Relaxed structures: Im-3m Li(100) on Fm-3m VN(100)

9 cells of Li(100) on 13 of VN(100), with [010] along [015]; the film is strained by +0.3% and +0.3% in the plane and −0.4% along its normal. The learned potential PET-MAD placed the film on the substrate, for up to three pairs of terminations. DFT then relaxed up to 6 Å on each side of the interface, with the rest of the substrate held and the rest of the film rigid, and the same atoms of each slab alone.

The interface (63 Li, 78 N and 78 V atoms), relaxed in r2SCAN+rVV10:
219
Lattice="-8.6962 -5.7975 0 5.7975 -8.6962 0 0 0 35.84" pbc="T T F"
N -2.894 -11.592 6.833
N 0.005 -11.592 6.833
N -5.793 -8.693 6.833
N -2.894 -8.693 6.833
N 0.005 -8.693 6.833
N 2.903 -8.693 6.833
N -8.692 -5.794 6.833
N -5.793 -5.794 6.833
N -2.894 -5.794 6.833
N 0.005 -5.794 6.833
N 2.903 -5.794 6.833
N -2.894 -2.896 6.833
N 0.005 -2.896 6.833
V -1.449 -13.043 7.082
V -4.348 -10.145 7.082
V -1.449 -10.145 7.082
V 1.45 -10.145 7.082
V -7.246 -7.246 7.082
V -4.348 -7.246 7.082
V -1.449 -7.246 7.082
V 1.45 -7.246 7.082
V 4.349 -7.246 7.082
V -4.348 -4.347 7.082
V -1.449 -4.347 7.082
V 1.45 -4.347 7.082
V -1.449 -1.448 7.082
V -2.897 -11.599 8.883
V 0.002 -11.599 8.883
V -5.795 -8.7 8.883
V -2.897 -8.7 8.883
V 0.002 -8.7 8.883
V 2.901 -8.7 8.883
V -5.795 -5.801 8.883
V -2.897 -5.801 8.883
V 0.002 -5.801 8.883
V 2.901 -5.801 8.883
V -2.897 -2.902 8.883
V 0.002 -2.903 8.883
V 0.002 -0.004 8.883
N -1.445 -13.047 8.994
N -4.344 -10.148 8.994
N -1.445 -10.148 8.994
N 1.453 -10.148 8.994
N -7.243 -7.249 8.994
N -4.344 -7.249 8.994
N -1.445 -7.249 8.994
N 1.453 -7.249 8.994
N 4.352 -7.249 8.994
N -4.344 -4.351 8.994
N -1.445 -4.351 8.994
N 1.453 -4.351 8.994
N -1.445 -1.452 8.994
V -1.449 -13.044 11.029
N -2.899 -11.595 11.029
N 0 -11.595 11.029
V -4.348 -10.146 11.029
V -1.449 -10.146 11.029
V 1.449 -10.146 11.029
N -5.797 -8.696 11.029
N -2.899 -8.696 11.029
N 0 -8.696 11.029
N 2.899 -8.696 11.029
V -7.247 -7.247 11.029
V -4.348 -7.247 11.029
V -1.449 -7.247 11.029
V 1.449 -7.247 11.029
V 4.348 -7.247 11.029
N -5.798 -5.798 11.029
N -2.899 -5.798 11.029
N 0 -5.798 11.029
N 2.899 -5.798 11.029
V -4.348 -4.348 11.029
V -1.449 -4.348 11.029
V 1.449 -4.348 11.029
N -2.899 -2.899 11.029
N 0 -2.899 11.029
V -1.449 -1.449 11.029
N 0 0 11.029
V -2.697 -11.644 12.976
V -0.136 -11.648 12.999
V -5.803 -8.931 12.992
V 0.202 -8.671 12.959
V 2.67 -8.635 12.972
V -2.911 -8.496 12.979
V -2.916 -5.925 12.99
V -0.024 -5.865 12.964
V -5.759 -5.712 12.953
V 2.937 -5.561 12.971
V -2.76 -2.897 12.973
V -0.095 -2.806 12.981
V -0.089 -0.165 12.987
N -1.477 -13.163 13.11
N 1.436 -10.234 13.099
N -4.195 -10.139 13.075
N -1.428 -10.069 13.07
N -7.229 -7.274 13.073
N -1.388 -7.284 13.114
N -4.451 -7.244 13.095
N 4.337 -7.222 13.053
N 1.479 -7.122 13.127
N -1.445 -4.392 13.091
N -4.311 -4.338 13.086
N 1.337 -4.334 13.112
N -1.553 -1.39 13.104
N -2.884 -11.649 15.091
N -0.02 -11.588 15.106
V -1.545 -10.15 15.144
N -5.806 -8.726 15.095
N 0.005 -8.725 15.116
N 2.912 -8.688 15.106
N 5.757 -8.716 15.102
N -2.919 -8.644 15.105
N -5.782 -5.778 15.122
N -2.884 -5.808 15.118
N 2.893 -5.776 15.099
N -2.936 -2.915 15.127
N 0.028 -2.884 15.106
V -1.437 -13.115 15.232
V -4.266 -10.151 15.162
V 1.487 -10.117 15.188
V -1.392 -7.28 15.234
V -7.21 -7.194 15.172
V -4.426 -7.228 15.205
V 4.304 -7.215 15.176
N -0.033 -5.798 15.159
V -4.347 -4.352 15.211
V 1.399 -4.407 15.207
V -1.463 -4.281 15.219
V -1.474 -1.538 15.22
V 1.436 -7.239 15.261
V -2.951 -11.733 17.034
V 0.065 -11.571 17.014
V -5.918 -8.761 17.013
V -0.004 -8.725 17.049
V 2.918 -8.653 17.046
V 5.731 -8.613 17.022
V -2.857 -8.544 17.042
V -2.879 -5.943 17.03
V 2.915 -5.812 17.039
V 0.122 -2.963 17.039
V 0.012 -5.754 17.088
V -5.758 -5.744 17.077
V -3.063 -2.875 17.073
N -1.491 -10.158 17.195
N -4.321 -10.135 17.188
N -7.263 -7.203 17.244
N -1.479 -4.334 17.237
N -1.454 -1.485 17.211
N -1.425 -13.039 17.291
N 1.439 -10.092 17.332
N -4.42 -7.282 17.273
N 1.441 -7.247 17.342
N -4.325 -4.39 17.308
N 4.298 -7.251 17.365
N -1.369 -7.237 17.354
N 1.473 -4.415 17.36
Li -4.307 -10.162 19.082
Li -1.511 -10.145 19.101
Li -1.458 -4.31 19.132
Li -1.471 -1.499 19.1
Li -1.402 -13.016 19.209
Li -4.442 -7.295 19.184
Li -7.276 -7.173 19.162
Li -4.306 -4.41 19.227
Li 1.399 -10.134 19.321
Li -1.442 -7.207 19.336
Li 1.442 -7.25 19.297
Li 1.51 -4.347 19.347
Li 4.346 -7.294 19.352
Li -3.357 -8.782 21.305
Li -5.763 -5.812 21.276
Li -0.097 -2.473 21.312
Li -2.556 -11.481 21.353
Li -2.806 -3.264 21.359
Li 3.179 -9.257 21.676
Li -0.654 -8.958 21.73
Li 3.442 -5.547 21.671
Li -0.222 -5.168 21.729
Li -2.67 -14.184 22.022
Li 0.282 -11.78 21.974
Li -6.126 -8.503 22.036
Li -3.044 -6.104 21.982
Li 1.429 -7.278 22.322
Li -1.909 -11.611 24.006
Li 0.99 -9.679 24.006
Li -3.841 -8.712 24.006
Li 3.889 -7.746 24.006
Li -0.943 -6.78 24.006
Li -5.774 -5.814 24.006
Li 1.956 -4.847 24.006
Li -2.875 -3.881 24.006
Li 0.024 -1.949 24.006
Li -2.394 -14.024 25.684
Li 0.504 -12.092 25.684
Li -4.327 -11.125 25.684
Li 3.403 -10.159 25.684
Li -1.428 -9.193 25.684
Li -6.259 -8.227 25.684
Li 1.471 -7.26 25.684
Li -3.361 -6.294 25.684
Li -0.462 -4.362 25.684
Li -1.912 -11.603 27.351
Li 0.987 -9.671 27.351
Li -3.844 -8.704 27.351
Li 3.886 -7.738 27.351
Li -0.946 -6.772 27.351
Li -5.777 -5.806 27.351
Li 1.953 -4.839 27.351
Li -2.878 -3.873 27.351
Li 0.021 -1.94 27.351
Li -2.399 -14.017 29.193
Li 0.5 -12.085 29.193
Li -4.331 -11.118 29.193
Li 3.399 -10.152 29.193
Li -1.433 -9.186 29.193
Li -6.264 -8.22 29.193
Li 1.466 -7.253 29.193
Li -3.365 -6.287 29.193
Li -0.466 -4.355 29.193

The slab of Fm-3m VN(100) alone (78 N and 78 V atoms), relaxed in r2SCAN+rVV10:
156
Lattice="-8.6962 -5.7975 0 5.7975 -8.6962 0 0 0 24" pbc="T T F"
N -2.894 -11.592 6.771
N 0.005 -11.592 6.771
N -5.793 -8.693 6.771
N -2.894 -8.693 6.771
N 0.005 -8.693 6.771
N 2.903 -8.693 6.771
N -8.692 -5.794 6.771
N -5.793 -5.794 6.771
N -2.894 -5.794 6.771
N 0.005 -5.794 6.771
N 2.903 -5.794 6.771
N -2.894 -2.896 6.771
N 0.005 -2.896 6.771
V -1.449 -13.043 7.02
V -4.348 -10.145 7.02
V -1.449 -10.145 7.02
V 1.45 -10.145 7.02
V -7.246 -7.246 7.02
V -4.348 -7.246 7.02
V -1.449 -7.246 7.02
V 1.45 -7.246 7.02
V 4.349 -7.246 7.02
V -4.348 -4.347 7.02
V -1.449 -4.347 7.02
V 1.45 -4.347 7.02
V -1.449 -1.448 7.02
V -2.897 -11.599 8.821
V 0.002 -11.599 8.821
V -5.795 -8.7 8.821
V -2.897 -8.7 8.821
V 0.002 -8.7 8.821
V 2.901 -8.7 8.821
V -5.795 -5.801 8.821
V -2.897 -5.801 8.821
V 0.002 -5.801 8.821
V 2.901 -5.801 8.821
V -2.897 -2.902 8.821
V 0.002 -2.903 8.821
V 0.002 -0.004 8.821
N -1.445 -13.047 8.932
N -4.344 -10.148 8.932
N -1.445 -10.148 8.932
N 1.453 -10.148 8.932
N -7.243 -7.249 8.932
N -4.344 -7.249 8.932
N -1.445 -7.249 8.932
N 1.453 -7.249 8.932
N 4.352 -7.249 8.932
N -4.344 -4.351 8.932
N -1.445 -4.351 8.932
N 1.453 -4.351 8.932
N -1.445 -1.452 8.932
V -1.449 -13.044 10.967
N -2.899 -11.595 10.967
N 0 -11.595 10.967
V -4.348 -10.146 10.967
V -1.449 -10.146 10.967
V 1.449 -10.146 10.967
N -5.797 -8.696 10.967
N -2.899 -8.696 10.967
N 0 -8.696 10.967
N 2.899 -8.696 10.967
V -7.247 -7.247 10.967
V -4.348 -7.247 10.967
V -1.449 -7.247 10.967
V 1.449 -7.247 10.967
V 4.348 -7.247 10.967
N -5.798 -5.798 10.967
N -2.899 -5.798 10.967
N 0 -5.798 10.967
N 2.899 -5.798 10.967
V -4.348 -4.348 10.967
V -1.449 -4.348 10.967
V 1.449 -4.348 10.967
N -2.899 -2.899 10.967
N 0 -2.899 10.967
V -1.449 -1.449 10.967
N 0 0 10.967
V -2.686 -11.645 12.919
V -0.195 -11.62 12.922
V -5.796 -8.922 12.912
V 0.16 -8.657 12.913
V -2.951 -8.554 12.897
V 2.68 -8.634 12.914
V -0.039 -5.917 12.898
V -5.662 -5.759 12.896
V -2.957 -5.829 12.938
V 2.949 -5.555 12.915
V -2.769 -2.919 12.904
V -0.076 -2.781 12.925
V -0.049 -0.186 12.915
N -1.452 -13.189 13.036
N 1.427 -10.222 13.025
N -4.203 -10.144 13.035
N -1.439 -10.049 13.025
N -7.192 -7.272 13.023
N 4.345 -7.23 12.979
N 1.485 -7.131 13.04
N -1.421 -4.388 13.042
N -4.319 -4.289 13.045
N 1.337 -4.338 13.036
N -1.555 -1.399 13.041
N -4.415 -7.265 13.055
N -1.447 -7.282 13.052
N -2.868 -11.676 15.012
N -0.057 -11.588 15.042
N 2.848 -8.662 15.018
N 5.72 -8.718 15.026
N 2.924 -5.739 15.005
V -1.448 -13.206 15.127
V -4.213 -10.152 15.127
V 1.529 -10.226 15.097
V -1.541 -10.125 15.085
N -5.811 -8.723 15.071
N -2.955 -8.655 15.057
N 0.025 -8.712 15.07
V -7.212 -7.158 15.097
V 4.288 -7.233 15.141
N -0.04 -5.886 15.057
N -2.891 -5.786 15.063
N -5.73 -5.747 15.053
V 1.366 -4.426 15.107
N -2.81 -2.949 15.05
N 0.009 -2.842 15.055
V -1.505 -7.351 15.204
V -4.435 -7.203 15.189
V 1.454 -7.146 15.159
V -1.29 -4.39 15.169
V -4.319 -4.193 15.154
V -1.562 -1.431 15.157
V -0.064 -11.586 16.947
V -2.976 -11.543 16.939
V 2.946 -5.935 16.94
V -5.871 -8.775 16.967
V 0.044 -8.726 16.968
V 3.036 -8.664 16.954
V -2.791 -8.586 16.995
V -5.661 -5.874 16.988
V -2.885 -5.86 16.963
V -8.605 -5.76 16.95
V -0.053 -5.631 16.996
V -3.033 -2.984 16.981
V 0.009 -2.82 16.958
N -1.42 -13.035 17.17
N 1.461 -10.154 17.181
N -4.383 -10.142 17.173
N -1.472 -10.135 17.203
N 1.467 -7.278 17.186
N -7.217 -7.233 17.219
N 1.444 -4.367 17.209
N -1.434 -1.453 17.187
N -4.316 -7.321 17.286
N -1.368 -7.206 17.289
N 4.413 -7.25 17.295
N -4.387 -4.391 17.261
N -1.496 -4.3 17.255

The strained slab of Im-3m Li(100) alone (63 Li atoms), relaxed in r2SCAN+rVV10:
63
Lattice="-8.6962 -5.7975 0 5.7975 -8.6962 0 0 0 24" pbc="T T F"
Li -4 -11.161 6.694
Li -1.1 -9.226 6.694
Li -5.932 -8.26 6.692
Li 1.795 -7.294 6.696
Li -3.028 -6.324 6.69
Li -7.867 -5.362 6.694
Li -0.135 -4.391 6.697
Li -4.966 -3.428 6.692
Li -2.069 -1.498 6.697
Li -1.582 -11.644 8.573
Li 1.315 -9.713 8.576
Li -3.515 -8.742 8.57
Li 4.213 -7.778 8.575
Li -0.618 -6.81 8.575
Li -5.446 -5.845 8.572
Li 2.283 -4.878 8.574
Li -2.552 -3.915 8.576
Li 0.351 -1.978 8.576
Li -3.997 -11.159 10.331
Li -1.1 -9.229 10.332
Li -5.929 -8.262 10.333
Li 1.799 -7.296 10.333
Li -3.032 -6.332 10.335
Li -7.862 -5.362 10.333
Li -0.132 -4.397 10.332
Li -4.965 -3.433 10.334
Li -2.065 -1.5 10.333
Li -1.581 -11.646 11.991
Li 1.318 -9.713 11.991
Li -3.513 -8.747 11.991
Li 4.216 -7.781 11.991
Li -0.615 -6.814 11.991
Li -5.446 -5.848 11.991
Li 2.284 -4.882 11.991
Li -2.547 -3.916 11.991
Li 0.351 -1.983 11.991
Li -3.999 -11.16 13.67
Li -1.1 -9.227 13.67
Li -5.931 -8.261 13.67
Li 1.799 -7.295 13.67
Li -3.033 -6.329 13.67
Li -7.864 -5.362 13.67
Li -0.134 -4.396 13.67
Li -4.965 -3.43 13.67
Li -2.066 -1.497 13.67
Li -1.584 -11.637 15.336
Li 1.315 -9.705 15.336
Li -3.516 -8.739 15.336
Li 4.213 -7.773 15.336
Li -0.618 -6.806 15.336
Li -5.449 -5.84 15.336
Li 2.281 -4.874 15.336
Li -2.55 -3.908 15.336
Li 0.348 -1.975 15.336
Li -4.003 -11.153 17.178
Li -1.105 -9.22 17.178
Li -5.936 -8.254 17.178
Li 1.794 -7.288 17.178
Li -3.037 -6.322 17.178
Li -7.868 -5.355 17.178
Li -0.138 -4.389 17.178
Li -4.97 -3.423 17.178
Li -2.071 -1.49 17.178
